Relaxed structures: In0.375Ga0.625As0.8125Sb0.1875/Al0.75Ga0.25As0.3125Sb0.6875 on InP(001)

Each layer is strained to the substrate's lattice, and an alloy is one quasirandom cell.

A superlattice of the two layers (Al18As29Ga21In9Sb19), relaxed in r2SCAN:
96
Lattice="8.3226 0 0 0 8.3226 0 0 0 36.0427" pbc="T T T"
Ga 8.315 4.189 0.576
Ga 4.172 4.146 0.673
In 8.299 8.309 0.696
Ga 4.194 0.041 0.763
As 2.058 4.089 1.986
As 6.268 4.093 2.033
As 2.171 0.111 2.166
As 6.16 0.105 2.222
In 2.051 6.198 3.535
Ga 2.103 2.166 3.562
Ga 6.227 2.151 3.606
In 6.285 6.207 3.599
As 0.022 2.128 4.928
As 4.144 2.238 5.059
As 0.031 6.228 5.159
Sb 4.141 6.14 5.298
In 0.083 0.085 6.581
In 4.063 0.173 6.699
In 0.006 4.101 6.677
Ga 4.153 4.037 6.792
As 2.15 4.102 8.229
As 6.171 4.09 8.23
As 2.035 0.041 8.342
Sb 6.273 0.028 8.333
Ga 2.032 6.191 9.616
Ga 2.091 2.115 9.703
Ga 6.293 6.092 9.688
Ga 6.221 2.19 9.786
As 0.018 2.211 11.038
As 0.02 6.094 11.083
As 4.136 2.11 11.158
Sb 4.143 6.222 11.212
In 0.014 0.039 12.486
Ga 4.149 0.135 12.638
Ga 0.024 4.092 12.579
Ga 4.134 4.037 12.686
As 6.19 0.14 14
As 2.047 4.029 14.037
As 6.271 4.028 13.986
As 2.132 0.13 14.059
In 6.296 6.254 15.39
Ga 6.252 2.071 15.526
In 2.013 6.234 15.462
Ga 2.068 2.085 15.577
As 4.186 2.069 16.983
As 8.297 2.062 16.97
Sb 4.185 6.245 17.122
As 8.287 6.269 17.078
Al 8.227 4.149 18.345
Al 8.307 0.021 18.432
Al 4.17 0.115 18.541
Al 4.278 4.034 18.484
As 2.042 0.012 19.865
As 6.275 0.018 19.879
Sb 2.05 4.144 19.885
As 6.295 4.147 19.892
Al 2.04 1.964 21.345
Al 6.284 2.075 21.255
Ga 6.3 6.255 21.307
Ga 2.014 6.334 21.362
As 8.308 6.259 22.807
Sb 4.184 2.066 22.851
Sb 8.295 2.069 22.919
Sb 4.169 6.268 22.897
Al 8.318 4.296 24.336
Al 8.311 8.191 24.346
Ga 4.185 0.035 24.485
Al 4.16 4.135 24.467
Sb 2.044 0.007 26.002
Sb 6.291 0.006 26.013
Sb 2.033 4.146 26.017
Sb 6.284 4.157 26.027
Al 2.082 6.242 27.583
Ga 6.241 6.262 27.566
Al 1.949 2.072 27.677
Al 6.368 2.06 27.664
Sb 4.181 6.269 29.148
Sb 4.171 2.049 29.169
As 8.307 2.05 29.203
Sb 8.304 6.255 29.154
Al 8.229 4.073 30.632
Al 8.315 0.067 30.719
Al 4.283 4.185 30.707
Al 4.163 8.294 30.821
Sb 2.077 4.177 32.143
As 6.273 4.178 32.145
As 2.045 8.286 32.161
As 6.272 8.302 32.157
Al 6.221 2.082 33.473
Al 2.113 1.97 33.57
Ga 6.333 6.24 33.622
Ga 1.978 6.309 33.698
Sb 8.301 2.134 35.033
Sb 4.195 2.057 35.149
As 8.298 6.197 35.151
Sb 4.176 6.283 35.192
